Relaxed structures from a DFT study of Hf(NEt2)4 adsorbed on Mo(110), with half a layer of O in threefold hollows (2×1)

They can include metastable forms and reference structures, such as a clean host or a free molecule. Learned potentials proposed many of the starting structures, and made any amorphous part.

A slab (C16H40HfMo104N4O13), relaxed in r2SCAN+rVV10 with the first 52 atoms held:
178
Lattice="13.7045 0 0 -5.4097 13.2607 0 0 0 32" pbc="T T F"
Mo 2.164 0.51 5
Mo 9.016 0.51 5
Mo -0.361 1.53 5
Mo 6.492 1.53 5
Mo 3.967 2.55 5
Mo 10.819 2.55 5
Mo 1.443 3.57 5
Mo 8.295 3.57 5
Mo -1.082 4.59 5
Mo 5.77 4.59 5
Mo 3.246 5.61 5
Mo 10.098 5.61 5
Mo 0.721 6.63 5
Mo 7.574 6.63 5
Mo -1.803 7.65 5
Mo 5.049 7.65 5
Mo 2.525 8.671 5
Mo 9.377 8.671 5
Mo 0 9.691 5
Mo 6.852 9.691 5
Mo -2.525 10.711 5
Mo 4.328 10.711 5
Mo 1.803 11.731 5
Mo 8.655 11.731 5
Mo -0.721 12.751 5
Mo 6.131 12.751 5
Mo 0 0 7.223
Mo 6.852 0 7.223
Mo 4.328 1.02 7.223
Mo 11.18 1.02 7.223
Mo 1.803 2.04 7.223
Mo 8.655 2.04 7.223
Mo -0.721 3.06 7.223
Mo 6.131 3.06 7.223
Mo 3.606 4.08 7.223
Mo 10.459 4.08 7.223
Mo 1.082 5.1 7.223
Mo 7.934 5.1 7.223
Mo -1.443 6.12 7.223
Mo 5.41 6.12 7.223
Mo 2.885 7.14 7.223
Mo 9.737 7.14 7.223
Mo 0.361 8.161 7.223
Mo 7.213 8.161 7.223
Mo -2.164 9.181 7.223
Mo 4.688 9.181 7.223
Mo 2.164 10.201 7.223
Mo 9.016 10.201 7.223
Mo -0.361 11.221 7.223
Mo 6.492 11.221 7.223
Mo -2.885 12.241 7.223
Mo 3.967 12.241 7.223
Mo 2.192 0.506 9.414
Mo -0.336 1.539 9.425
Mo 10.841 2.561 9.433
Mo 8.325 3.577 9.42
Mo 5.763 4.579 9.447
Mo 0.74 6.63 9.438
Mo -1.78 7.653 9.423
Mo 9.398 8.674 9.427
Mo 6.877 9.698 9.423
Mo 4.347 10.716 9.425
Mo 1.829 11.738 9.428
Mo -0.691 12.744 9.425
Mo 9.03 0.514 9.489
Mo 6.5 1.529 9.478
Mo 3.976 2.541 9.516
Mo 1.471 3.575 9.507
Mo -1.067 4.59 9.486
Mo 3.26 5.589 9.463
Mo 10.114 5.612 9.479
Mo 7.587 6.633 9.473
Mo 5.056 7.647 9.474
Mo 2.535 8.669 9.479
Mo 0.014 9.684 9.482
Mo -2.511 10.707 9.483
Mo 8.679 11.735 9.479
Mo 6.143 12.757 9.477
Mo 0.149 0.022 11.611
Mo 11.321 1.067 11.633
Mo 1.786 2.034 11.649
Mo 8.783 2.07 11.639
Mo 6.281 3.076 11.584
Mo 1.224 5.116 11.644
Mo -1.328 6.159 11.621
Mo 9.873 7.163 11.631
Mo 7.35 8.198 11.623
Mo 4.828 9.228 11.615
Mo 2.29 10.24 11.636
Mo -0.219 11.251 11.618
Mo -2.753 12.253 11.643
Mo 6.815 0.012 11.694
Mo 4.282 1.039 11.683
Mo -0.746 3.046 11.717
Mo 10.423 4.088 11.694
Mo 7.897 5.105 11.675
Mo 5.374 6.169 11.651
Mo 2.853 7.18 11.666
Mo 0.313 8.172 11.688
Mo -2.204 9.183 11.687
Mo 8.979 10.203 11.685
Mo 6.452 11.239 11.677
Mo 3.923 12.252 11.691
Mo 3.69 4.234 12.005
O 8.477 0.467 12.819
O 5.93 1.47 12.81
O -1.617 4.56 12.805
O 9.546 5.553 12.814
O 7.018 6.575 12.796
O 4.503 7.644 12.807
O 1.966 8.624 12.814
O -0.552 9.642 12.808
O -3.078 10.63 12.821
O 8.094 11.67 12.8
O 5.583 12.701 12.803
O 0.874 3.396 12.931
O 3.276 2.298 13.001
H 5.124 4.198 13.37
H -1.888 12.924 13.691
H 0.733 6.115 13.809
H 12.378 2.079 13.982
N 3.143 4.587 14.156
H 0.011 0.974 14.265
H 3.102 6.726 14.3
C 4.545 4.29 14.394
H 4.48 0.903 14.466
C 3.749 0.136 14.725
C 12.997 1.609 14.811
H 4.685 3.266 14.766
C 2.676 5.841 14.78
C 1.166 5.949 14.809
H 5.325 6.279 14.822
Hf 2.018 2.743 14.957
H -0.038 12.03 14.964
H 8.668 12.202 14.974
H 6.288 13.165 14.974
H 6.447 4.951 15.113
H -3.552 11.296 15.141
H 0.665 5.065 15.212
C 5.402 5.256 15.187
N 2.576 0.744 15.266
H -1.633 4.851 15.257
H 11.049 3.437 15.401
H 0.869 6.813 15.407
C -0.932 12.324 15.521
C 12.066 0.706 15.613
N 0.026 2.598 15.554
H -1.527 11.428 15.689
C -4.245 11.945 15.675
H 3.037 5.854 15.811
H 11.203 1.253 15.995
C 11.737 4.082 15.952
H 5.108 5.221 16.236
C -3.556 13.181 16.241
H 12.595 0.264 16.46
C -0.791 3.302 16.536
H 9.014 11.368 16.491
H -0.608 12.716 16.488
H 1.115 0.563 16.727
H 4.29 1.871 16.653
N 2.8 3.321 16.8
H 11.172 4.557 16.758
H -2.861 12.867 17.029
H -0.154 3.991 17.086
H 1.52 4.918 17.205
H 12.537 2.589 17.283
C 3.929 2.596 17.384
H 4.773 3.279 17.569
C 2.239 4.293 17.738
H 3.79 5.842 17.741
C 3.222 5.229 18.443
H 1.659 3.774 18.517
H 2.73 1.221 18.555
C 3.607 1.857 18.683
H 4.45 1.228 18.977
H 3.935 4.692 19.069
H 2.663 5.907 19.091
H 3.405 2.543 19.507

A slab (C16H40HfMo104N4O13), relaxed in r2SCAN+rVV10 with the first 52 atoms held:
178
Lattice="13.7045 0 0 -5.4097 13.2607 0 0 0 32" pbc="T T F"
Mo 2.164 0.51 5
Mo 9.016 0.51 5
Mo -0.361 1.53 5
Mo 6.492 1.53 5
Mo 3.967 2.55 5
Mo 10.819 2.55 5
Mo 1.443 3.57 5
Mo 8.295 3.57 5
Mo -1.082 4.59 5
Mo 5.77 4.59 5
Mo 3.246 5.61 5
Mo 10.098 5.61 5
Mo 0.721 6.63 5
Mo 7.574 6.63 5
Mo -1.803 7.65 5
Mo 5.049 7.65 5
Mo 2.525 8.671 5
Mo 9.377 8.671 5
Mo 0 9.691 5
Mo 6.852 9.691 5
Mo -2.525 10.711 5
Mo 4.328 10.711 5
Mo 1.803 11.731 5
Mo 8.655 11.731 5
Mo -0.721 12.751 5
Mo 6.131 12.751 5
Mo 0 0 7.223
Mo 6.852 0 7.223
Mo 4.328 1.02 7.223
Mo 11.18 1.02 7.223
Mo 1.803 2.04 7.223
Mo 8.655 2.04 7.223
Mo -0.721 3.06 7.223
Mo 6.131 3.06 7.223
Mo 3.606 4.08 7.223
Mo 10.459 4.08 7.223
Mo 1.082 5.1 7.223
Mo 7.934 5.1 7.223
Mo -1.443 6.12 7.223
Mo 5.41 6.12 7.223
Mo 2.885 7.14 7.223
Mo 9.737 7.14 7.223
Mo 0.361 8.161 7.223
Mo 7.213 8.161 7.223
Mo -2.164 9.181 7.223
Mo 4.688 9.181 7.223
Mo 2.164 10.201 7.223
Mo 9.016 10.201 7.223
Mo -0.361 11.221 7.223
Mo 6.492 11.221 7.223
Mo -2.885 12.241 7.223
Mo 3.967 12.241 7.223
Mo 2.188 0.514 9.424
Mo -0.334 1.53 9.418
Mo 8.339 3.583 9.443
Mo 5.792 4.597 9.431
Mo 3.266 5.615 9.423
Mo -1.782 7.641 9.444
Mo 9.399 8.679 9.421
Mo 6.874 9.69 9.428
Mo 4.354 10.71 9.422
Mo 1.827 11.735 9.421
Mo -0.7 12.764 9.417
Mo 9.032 0.511 9.48
Mo 6.51 1.537 9.479
Mo 3.978 2.558 9.485
Mo 10.839 2.564 9.454
Mo 1.45 3.571 9.48
Mo -1.092 4.583 9.531
Mo 10.134 5.616 9.509
Mo 0.715 6.62 9.456
Mo 7.592 6.625 9.487
Mo 5.066 7.648 9.482
Mo 2.532 8.667 9.476
Mo 0.008 9.686 9.47
Mo -2.514 10.713 9.471
Mo 8.668 11.726 9.48
Mo 6.144 12.751 9.475
Mo 0.127 0.024 11.621
Mo 11.336 1.007 11.608
Mo 8.758 2.042 11.627
Mo 6.264 3.096 11.614
Mo 3.716 4.116 11.636
Mo 1.228 5.142 11.62
Mo 9.904 7.195 11.625
Mo 7.34 8.194 11.629
Mo 4.822 9.198 11.633
Mo 2.314 10.229 11.614
Mo -0.23 11.293 11.602
Mo -2.742 12.277 11.626
Mo 6.804 0.006 11.682
Mo 4.287 1.034 11.69
Mo 1.767 2.037 11.679
Mo -0.771 3.082 11.69
Mo 7.925 5.116 11.69
Mo 5.374 6.117 11.687
Mo 2.854 7.149 11.68
Mo 0.326 8.198 11.67
Mo -2.188 9.232 11.665
Mo 8.98 10.213 11.679
Mo 6.461 11.206 11.683
Mo 3.928 12.225 11.681
Mo 10.399 3.965 11.863
Mo -1.365 6.272 11.874
O 8.457 0.4 12.812
O 5.941 1.487 12.809
O 3.423 2.505 12.81
O 0.887 3.453 12.796
O 7.015 6.554 12.803
O 4.505 7.584 12.815
O 1.977 8.618 12.804
O -0.519 9.699 12.772
O -3.073 10.668 12.813
O 8.116 11.68 12.808
O 5.58 12.645 12.806
O 9.573 5.611 12.913
O -1.657 4.478 12.976
H 0.355 5.262 13.763
H 10.265 1.267 13.933
H 12.615 2.037 13.924
H 8.005 2.508 13.892
H 9.959 8.049 13.997
N 9.941 3.341 14.248
H 8.053 4.242 14.198
H 0.991 6.844 14.223
H 8.22 7.924 14.201
H -1.767 8.645 14.214
N -1.115 6.63 14.3
C 8.484 3.286 14.514
C 0.253 6.08 14.483
C 10.546 2.05 14.647
Hf 10.794 5.354 14.812
C 9.171 7.953 14.767
H 0.691 8.849 14.808
C 12.047 2.036 14.861
C -1.31 7.974 14.942
H 9.18 10.104 14.935
H 6.835 5.62 15.346
H 12.327 1.117 15.382
H 12.391 2.89 15.445
N 9.389 6.723 15.495
C -0.107 8.69 15.531
H 10.074 1.709 15.571
H 6.61 7.34 15.608
C 9.187 9.234 15.596
H 1.663 5.015 15.663
H -2.062 7.876 15.73
C 0.666 5.443 15.805
C 8.009 3.007 15.938
H -0.444 9.676 15.859
H 6.924 3.129 15.958
H -0.012 4.64 16.09
C 6.958 6.418 16.078
H -3.629 9.289 16.229
H 8.306 9.297 16.238
H 8.225 1.989 16.26
H 0.303 8.173 16.4
H 0.72 6.161 16.62
C 8.405 6.528 16.555
H 8.443 3.701 16.655
N 11.217 4.759 16.756
H 10.572 2.79 16.897
H 6.304 6.212 16.929
H -1.687 6.685 16.997
H 8.681 5.627 17.104
H 8.463 7.352 17.28
H -0.682 2.859 17.632
C 10.96 3.562 17.55
C -1.9 5.806 17.606
H -0.921 5.47 17.966
C 12.169 2.999 18.299
H 10.161 3.753 18.283
H 10.036 6.692 18.529
H 11.913 2.027 18.725
C 10.989 6.255 18.816
H -1.217 3.642 19.121
H -2.148 7.012 19.362
H 10.796 5.434 19.509

A slab (C16H40HfMo104N4O13), relaxed in r2SCAN+rVV10 with the first 52 atoms held:
178
Lattice="13.7045 0 0 -5.4097 13.2607 0 0 0 32" pbc="T T F"
Mo 2.164 0.51 5
Mo 9.016 0.51 5
Mo -0.361 1.53 5
Mo 6.492 1.53 5
Mo 3.967 2.55 5
Mo 10.819 2.55 5
Mo 1.443 3.57 5
Mo 8.295 3.57 5
Mo -1.082 4.59 5
Mo 5.77 4.59 5
Mo 3.246 5.61 5
Mo 10.098 5.61 5
Mo 0.721 6.63 5
Mo 7.574 6.63 5
Mo -1.803 7.65 5
Mo 5.049 7.65 5
Mo 2.525 8.671 5
Mo 9.377 8.671 5
Mo 0 9.691 5
Mo 6.852 9.691 5
Mo -2.525 10.711 5
Mo 4.328 10.711 5
Mo 1.803 11.731 5
Mo 8.655 11.731 5
Mo -0.721 12.751 5
Mo 6.131 12.751 5
Mo 0 0 7.223
Mo 6.852 0 7.223
Mo 4.328 1.02 7.223
Mo 11.18 1.02 7.223
Mo 1.803 2.04 7.223
Mo 8.655 2.04 7.223
Mo -0.721 3.06 7.223
Mo 6.131 3.06 7.223
Mo 3.606 4.08 7.223
Mo 10.459 4.08 7.223
Mo 1.082 5.1 7.223
Mo 7.934 5.1 7.223
Mo -1.443 6.12 7.223
Mo 5.41 6.12 7.223
Mo 2.885 7.14 7.223
Mo 9.737 7.14 7.223
Mo 0.361 8.161 7.223
Mo 7.213 8.161 7.223
Mo -2.164 9.181 7.223
Mo 4.688 9.181 7.223
Mo 2.164 10.201 7.223
Mo 9.016 10.201 7.223
Mo -0.361 11.221 7.223
Mo 6.492 11.221 7.223
Mo -2.885 12.241 7.223
Mo 3.967 12.241 7.223
Mo 2.181 0.514 9.429
Mo -0.341 1.535 9.437
Mo 10.845 2.558 9.43
Mo 8.309 3.569 9.443
Mo 5.786 4.59 9.437
Mo 3.271 5.605 9.444
Mo 0.744 6.637 9.427
Mo -1.781 7.656 9.431
Mo 9.403 8.672 9.427
Mo 6.877 9.696 9.428
Mo 4.353 10.718 9.428
Mo 1.834 11.728 9.422
Mo -0.693 12.751 9.419
Mo 9.033 0.511 9.482
Mo 6.507 1.522 9.475
Mo 3.983 2.548 9.507
Mo 1.459 3.568 9.489
Mo -1.071 4.594 9.481
Mo 10.108 5.608 9.487
Mo 7.582 6.629 9.481
Mo 5.059 7.65 9.48
Mo 2.538 8.667 9.483
Mo 0.013 9.691 9.483
Mo -2.51 10.71 9.478
Mo 8.668 11.73 9.481
Mo 6.152 12.753 9.492
Mo 11.308 1.057 11.641
Mo 8.804 2.064 11.623
Mo 1.202 5.152 11.616
Mo -1.307 6.152 11.634
Mo 9.871 7.175 11.634
Mo 7.35 8.196 11.625
Mo 4.824 9.22 11.627
Mo 2.302 10.234 11.63
Mo -0.219 11.245 11.621
Mo -2.75 12.256 11.604
Mo 6.822 0.006 11.675
Mo 0.14 0.055 11.678
Mo 4.297 1.026 11.673
Mo 1.78 2.049 11.681
Mo -0.756 3.071 11.699
Mo 6.231 3.128 11.681
Mo 3.763 4.108 11.684
Mo 10.422 4.09 11.7
Mo 7.905 5.117 11.687
Mo 5.369 6.137 11.681
Mo 2.845 7.153 11.7
Mo 0.322 8.173 11.696
Mo -2.202 9.187 11.697
Mo 8.979 10.212 11.687
Mo 6.457 11.232 11.692
Mo 3.936 12.247 11.696
O 8.468 0.459 12.81
O 5.942 1.419 12.8
O 0.92 3.544 12.783
O -1.624 4.546 12.819
O 9.552 5.563 12.817
O 7.02 6.584 12.809
O 4.506 7.619 12.806
O 1.982 8.627 12.814
O -0.545 9.642 12.816
O -3.075 10.661 12.815
O 8.1 11.644 12.82
O 5.594 12.705 12.821
O 3.362 2.396 12.961
H 6.302 3.982 13.593
H 0.673 0.728 13.721
H -1.677 12.875 14.004
H 2.694 5.826 14.257
H -0.016 12.519 14.37
H -0.608 2.585 14.599
H 5.172 6.132 14.557
H 2.082 0.211 14.666
H 6.077 2.619 14.703
C 6.021 3.707 14.703
C 1.116 0.71 14.8
C -0.979 12.779 14.856
N 4.694 4.132 14.996
H 0.607 4.731 14.98
H -1.474 10.697 15.118
H 7.254 0.874 15.16
N 1.305 2.048 15.236
H 8.111 3.85 15.163
C 3.142 6.032 15.24
H 8.571 12.043 15.246
Hf 3.362 2.488 15.323
C 4.576 5.557 15.275
H 7.261 5.382 15.353
H 3.08 7.108 15.41
N 4.522 0.794 15.522
C 0.041 2.713 15.488
C 7.175 4.306 15.496
H 12.864 0.107 15.553
C -5.205 13.064 15.62
C -1.428 11.606 15.719
C 0.164 4.185 15.812
H 1.568 12.556 15.885
H -0.826 4.606 15.996
H 2.539 5.523 15.992
C 6.947 0.369 16.078
H -2.417 11.794 16.144
H -0.493 2.209 16.305
H 5.005 5.79 16.262
C 5.57 0.83 16.55
H -0.732 11.437 16.543
H 7.054 4.1 16.563
H 0.777 4.337 16.703
H -4.895 13.087 16.668
H 7.687 0.582 16.852
H 5.65 1.858 16.915
N 3.186 2.965 17.337
H 5.269 0.236 17.425
H 5.027 3.931 17.474
H 1.28 2.163 17.669
H 2.851 0.265 17.911
H 3.322 5.675 18.026
C 4.185 3.683 18.122
C 2.212 2.31 18.215
C 2.682 0.955 18.741
C 3.685 4.972 18.776
H 4.592 3.027 18.909
H 1.972 2.96 19.065
H 3.617 1.042 19.299
H 4.496 5.451 19.329
H 1.935 0.518 19.409
H 2.874 4.785 19.481

A slab (C16H40HfMo104N4O13), relaxed in r2SCAN+rVV10 with the first 52 atoms held:
178
Lattice="13.7045 0 0 -5.4097 13.2607 0 0 0 32" pbc="T T F"
Mo 2.164 0.51 5
Mo 9.016 0.51 5
Mo -0.361 1.53 5
Mo 6.492 1.53 5
Mo 3.967 2.55 5
Mo 10.819 2.55 5
Mo 1.443 3.57 5
Mo 8.295 3.57 5
Mo -1.082 4.59 5
Mo 5.77 4.59 5
Mo 3.246 5.61 5
Mo 10.098 5.61 5
Mo 0.721 6.63 5
Mo 7.574 6.63 5
Mo -1.803 7.65 5
Mo 5.049 7.65 5
Mo 2.525 8.671 5
Mo 9.377 8.671 5
Mo 0 9.691 5
Mo 6.852 9.691 5
Mo -2.525 10.711 5
Mo 4.328 10.711 5
Mo 1.803 11.731 5
Mo 8.655 11.731 5
Mo -0.721 12.751 5
Mo 6.131 12.751 5
Mo 0 0 7.223
Mo 6.852 0 7.223
Mo 4.328 1.02 7.223
Mo 11.18 1.02 7.223
Mo 1.803 2.04 7.223
Mo 8.655 2.04 7.223
Mo -0.721 3.06 7.223
Mo 6.131 3.06 7.223
Mo 3.606 4.08 7.223
Mo 10.459 4.08 7.223
Mo 1.082 5.1 7.223
Mo 7.934 5.1 7.223
Mo -1.443 6.12 7.223
Mo 5.41 6.12 7.223
Mo 2.885 7.14 7.223
Mo 9.737 7.14 7.223
Mo 0.361 8.161 7.223
Mo 7.213 8.161 7.223
Mo -2.164 9.181 7.223
Mo 4.688 9.181 7.223
Mo 2.164 10.201 7.223
Mo 9.016 10.201 7.223
Mo -0.361 11.221 7.223
Mo 6.492 11.221 7.223
Mo -2.885 12.241 7.223
Mo 3.967 12.241 7.223
Mo 2.18 0.51 9.437
Mo -0.336 1.53 9.427
Mo 10.838 2.55 9.431
Mo 8.315 3.573 9.432
Mo 5.794 4.592 9.427
Mo 3.27 5.612 9.427
Mo 0.743 6.635 9.426
Mo -1.781 7.655 9.43
Mo 9.405 8.672 9.421
Mo 6.875 9.696 9.432
Mo 4.353 10.717 9.438
Mo 1.831 11.731 9.441
Mo -0.695 12.755 9.428
Mo 9.031 0.509 9.494
Mo 6.509 1.53 9.486
Mo 3.977 2.547 9.483
Mo 1.454 3.569 9.478
Mo -1.074 4.59 9.476
Mo 10.107 5.609 9.482
Mo 7.585 6.631 9.479
Mo 5.061 7.647 9.477
Mo 2.541 8.669 9.486
Mo 0.022 9.692 9.492
Mo -2.51 10.71 9.479
Mo 8.664 11.726 9.487
Mo 6.147 12.75 9.502
Mo 11.338 1.051 11.621
Mo 6.26 3.089 11.633
Mo 3.741 4.109 11.629
Mo 1.21 5.13 11.625
Mo -1.304 6.149 11.627
Mo 9.868 7.174 11.63
Mo 7.359 8.178 11.614
Mo 4.822 9.218 11.634
Mo -0.228 11.249 11.641
Mo -2.74 12.261 11.619
Mo 0.125 0.044 11.68
Mo 6.819 0.006 11.691
Mo 4.289 1.022 11.693
Mo 1.776 2.049 11.683
Mo 8.775 2.083 11.651
Mo -0.758 3.07 11.67
Mo 10.417 4.091 11.688
Mo 7.891 5.112 11.693
Mo 5.366 6.127 11.691
Mo 2.843 7.146 11.681
Mo 0.322 8.164 11.694
Mo -2.194 9.184 11.689
Mo 2.311 10.237 11.664
Mo 8.979 10.21 11.684
Mo 6.456 11.243 11.718
Mo 3.952 12.275 11.705
O 8.459 0.459 12.829
O 5.936 1.468 12.811
O 3.42 2.498 12.814
O 0.884 3.512 12.806
O -1.632 4.53 12.805
O 9.549 5.569 12.812
O 7.02 6.582 12.815
O 4.484 7.581 12.807
O 1.959 8.585 12.824
O -0.538 9.641 12.82
O -3.067 10.647 12.802
O 8.102 11.634 12.83
O 5.562 12.736 12.976
H 5.664 9.958 13.667
H 3.226 10.68 13.695
H 0.537 0.553 13.822
H 9.613 2.836 13.869
H 11.252 2.366 14.259
H 13.008 1.683 14.381
C 0.012 0.949 14.783
C 10.298 2.594 14.755
C 5.648 10.102 14.822
H 7.112 1.461 14.867
H 1.468 2.524 14.938
C 3.318 10.68 14.851
H 10.937 4.64 14.951
H 6.648 10.527 15.012
H 9.049 10.78 14.955
H -3.545 12.132 14.998
H 2.42 12.636 15.013
H 7.623 3.125 15.105
H 6.402 8.104 15.096
H 4.653 8.191 15.132
H 3.091 9.638 15.101
H 1.272 11.294 15.057
N 4.649 11.056 15.162
C 5.559 8.711 15.434
C 2.261 11.621 15.384
Hf 5.525 12.947 15.437
N 9.848 1.441 15.461
C 1.101 1.697 15.546
N 7.61 13.187 15.474
C 7.452 2.173 15.616
C 10.465 3.875 15.565
C -4.204 11.518 15.616
H 1.947 1.056 15.791
H 9.507 4.265 15.911
C 8.699 1.681 16.337
H 6.644 2.33 16.334
H -3.581 10.996 16.346
C 8.447 12.348 16.335
H 11.095 3.681 16.436
H 0.689 2.1 16.474
H 5.586 8.783 16.522
H 2.275 11.639 16.476
H 8.477 0.746 16.856
H 7.784 11.689 16.898
H 8.975 2.403 17.116
H -4.764 12.978 17.087
N 5.37 12.69 17.471
H 11.42 1.407 17.604
H 4.136 11.024 17.663
H 6.457 10.16 17.872
C 11.098 0.607 18.28
C 4.865 11.576 18.261
C 5.926 10.578 18.729
H 10.179 0.972 18.767
H 13.091 0.035 18.945
H 4.324 11.966 19.137
H 5.457 9.75 19.268
C 12.166 0.436 19.359
H 6.668 11.034 19.383
H 12.384 1.408 19.81
H 6.421 13.036 20.159

A slab (C16H40HfMo104N4O13), relaxed in r2SCAN+rVV10 with the first 52 atoms held:
178
Lattice="13.7045 0 0 -5.4097 13.2607 0 0 0 32" pbc="T T F"
Mo 2.164 0.51 5
Mo 9.016 0.51 5
Mo -0.361 1.53 5
Mo 6.492 1.53 5
Mo 3.967 2.55 5
Mo 10.819 2.55 5
Mo 1.443 3.57 5
Mo 8.295 3.57 5
Mo -1.082 4.59 5
Mo 5.77 4.59 5
Mo 3.246 5.61 5
Mo 10.098 5.61 5
Mo 0.721 6.63 5
Mo 7.574 6.63 5
Mo -1.803 7.65 5
Mo 5.049 7.65 5
Mo 2.525 8.671 5
Mo 9.377 8.671 5
Mo 0 9.691 5
Mo 6.852 9.691 5
Mo -2.525 10.711 5
Mo 4.328 10.711 5
Mo 1.803 11.731 5
Mo 8.655 11.731 5
Mo -0.721 12.751 5
Mo 6.131 12.751 5
Mo 0 0 7.223
Mo 6.852 0 7.223
Mo 4.328 1.02 7.223
Mo 11.18 1.02 7.223
Mo 1.803 2.04 7.223
Mo 8.655 2.04 7.223
Mo -0.721 3.06 7.223
Mo 6.131 3.06 7.223
Mo 3.606 4.08 7.223
Mo 10.459 4.08 7.223
Mo 1.082 5.1 7.223
Mo 7.934 5.1 7.223
Mo -1.443 6.12 7.223
Mo 5.41 6.12 7.223
Mo 2.885 7.14 7.223
Mo 9.737 7.14 7.223
Mo 0.361 8.161 7.223
Mo 7.213 8.161 7.223
Mo -2.164 9.181 7.223
Mo 4.688 9.181 7.223
Mo 2.164 10.201 7.223
Mo 9.016 10.201 7.223
Mo -0.361 11.221 7.223
Mo 6.492 11.221 7.223
Mo -2.885 12.241 7.223
Mo 3.967 12.241 7.223
Mo 2.195 0.51 9.433
Mo -0.341 1.531 9.426
Mo 10.842 2.553 9.431
Mo 8.319 3.574 9.424
Mo 5.789 4.6 9.427
Mo 3.27 5.608 9.429
Mo 0.75 6.621 9.422
Mo -1.784 7.652 9.413
Mo 9.394 8.683 9.414
Mo 6.87 9.701 9.424
Mo 4.346 10.719 9.427
Mo 9.007 0.5 9.499
Mo 6.51 1.543 9.501
Mo 3.988 2.549 9.492
Mo 1.46 3.563 9.482
Mo -1.075 4.587 9.479
Mo 10.107 5.609 9.466
Mo 7.58 6.632 9.469
Mo 5.057 7.652 9.478
Mo 2.535 8.665 9.473
Mo 0.012 9.675 9.488
Mo -2.491 10.709 9.482
Mo 1.798 11.738 9.479
Mo 8.666 11.736 9.483
Mo -0.666 12.757 9.465
Mo 6.138 12.753 9.482
Mo 0.123 0.023 11.632
Mo 11.316 1.046 11.632
Mo 8.793 2.039 11.615
Mo 6.304 3.064 11.639
Mo 3.739 4.108 11.635
Mo 1.215 5.114 11.624
Mo -1.32 6.138 11.613
Mo 9.865 7.185 11.594
Mo 7.35 8.189 11.618
Mo 4.812 9.196 11.615
Mo 2.312 10.198 11.618
Mo -2.733 12.265 11.602
Mo 4.332 1.07 11.709
Mo 1.763 2.034 11.684
Mo -0.752 3.058 11.68
Mo 10.427 4.071 11.699
Mo 7.896 5.109 11.675
Mo 5.366 6.123 11.689
Mo 2.842 7.129 11.685
Mo 0.307 8.148 11.67
Mo -2.206 9.18 11.675
Mo 8.967 10.21 11.681
Mo 6.437 11.229 11.69
Mo 3.909 12.309 11.693
Mo -0.273 11.236 11.774
Mo 1.376 13.196 11.905
O 3.38 2.483 12.818
O 0.892 3.498 12.81
O -1.6 4.547 12.802
O 9.543 5.6 12.778
O 7.023 6.581 12.791
O 4.496 7.599 12.812
O 1.935 8.551 12.806
O -3.094 10.656 12.796
O 8.1 11.679 12.809
O 5.55 12.665 12.819
O -0.597 9.511 12.868
O 5.973 1.578 13.014
O 8.395 0.589 13.068
N 0.479 12.032 13.619
H 3.133 10.47 13.666
H -1.37 13.077 13.688
H 10.405 3.421 13.912
H 5.103 4.484 14.093
H 8.862 4.069 14.432
C -0.664 12.605 14.396
H 11.61 0.784 14.525
H 4.714 2.834 14.501
C 2.735 11.07 14.504
H 3.247 12.031 14.482
H 0.787 10.188 14.603
C 1.231 11.189 14.597
H -1.735 10.732 14.705
Hf 7.547 1.758 14.815
C 9.772 3.597 14.815
H 12.186 2.42 14.905
C 5.132 3.741 14.934
H 5.118 0.157 15.023
H 7.953 5.913 14.989
H 10.598 5.54 15.15
C 11.793 1.494 15.333
N 6.501 3.471 15.34
C -1.468 11.633 15.253
N 9.42 2.324 15.407
H 6.278 6.261 15.369
H 3.078 10.51 15.381
H 3.164 4.261 15.576
H 1.047 11.64 15.568
H -2.393 12.128 15.556
C 10.508 4.6 15.695
C 7.206 5.86 15.779
H 11.513 4.262 15.945
H 12.574 1.072 15.971
C 4.168 4.24 16.005
C 10.521 1.717 16.147
H -0.933 11.347 16.159
C 7.026 4.441 16.304
N 7.031 0.622 16.447
H 4.404 5.246 16.351
H 10.195 0.757 16.539
H 3.323 12.68 16.542
H 5.179 1.572 16.589
H 9.964 4.786 16.623
H 7.524 6.515 16.595
H 7.977 4.06 16.68
H 4.152 3.575 16.873
H 10.757 2.34 17.021
C 5.835 0.97 17.221
H 6.356 4.475 17.172
C 2.563 13.068 17.223
H 1.449 11.176 17.375
H 5.267 0.06 17.462
H 8.509 0.443 17.942
C 1.983 11.888 18.005
H 6.725 2.626 18.29
C 6.121 1.744 18.504
H 2.803 11.352 18.485
H 1.301 12.211 18.792
H 5.185 2.069 18.964
H 6.655 1.14 19.238

The free adsorbate (C16H40HfN4), relaxed in r2SCAN+rVV10:
61
C16H40HfN4
Hf 0.087 0.077 -0.151
C -3.663 -1.659 -0.506
C -2.759 -0.547 -1.034
N -1.949 0.11 -0.016
C -2.699 0.711 1.077
C -3.649 1.826 0.648
H -3.087 -2.386 0.069
H -4.451 -1.266 0.139
H -4.146 -2.18 -1.335
H -2.075 -0.973 -1.779
H -3.373 0.181 -1.584
H -3.269 -0.051 1.63
H -1.977 1.115 1.794
H -4.433 1.458 -0.017
H -4.138 2.267 1.519
H -3.105 2.614 0.123
C 2.153 2.201 2.792
C 0.797 1.716 2.286
N 0.802 0.367 1.74
C 1.251 -0.672 2.652
C 0.363 -0.847 3.881
H 2.105 3.259 3.06
H 2.92 2.073 2.026
H 2.468 1.652 3.681
H 0.06 1.815 3.099
H 0.452 2.396 1.494
H 2.286 -0.492 2.977
H 1.279 -1.615 2.096
H -0.671 -1.035 3.58
H 0.372 0.041 4.516
H 0.706 -1.688 4.487
C -0.626 -3.884 -1.031
C 0.114 -2.901 -0.128
N 0.681 -1.75 -0.82
C 1.644 -2.058 -1.865
C 2.896 -2.773 -1.365
H -1.387 -3.369 -1.621
H 0.056 -4.385 -1.72
H -1.116 -4.655 -0.433
H 0.886 -3.446 0.437
H -0.589 -2.523 0.628
H 1.935 -1.113 -2.333
H 1.182 -2.657 -2.662
H 3.613 -2.903 -2.177
H 3.374 -2.196 -0.57
H 2.666 -3.764 -0.969
C -1.116 1.992 -2.862
C 0.303 2.356 -2.469
N 0.825 1.49 -1.431
C 2.272 1.592 -1.278
C 2.778 2.971 -0.863
H -1.786 2.059 -2.003
H -1.16 0.968 -3.242
H -1.484 2.662 -3.641
H 0.955 2.288 -3.356
H 0.328 3.412 -2.159
H 2.773 1.296 -2.216
H 2.598 0.859 -0.522
H 3.851 2.944 -0.663
H 2.268 3.313 0.04
H 2.605 3.707 -1.649
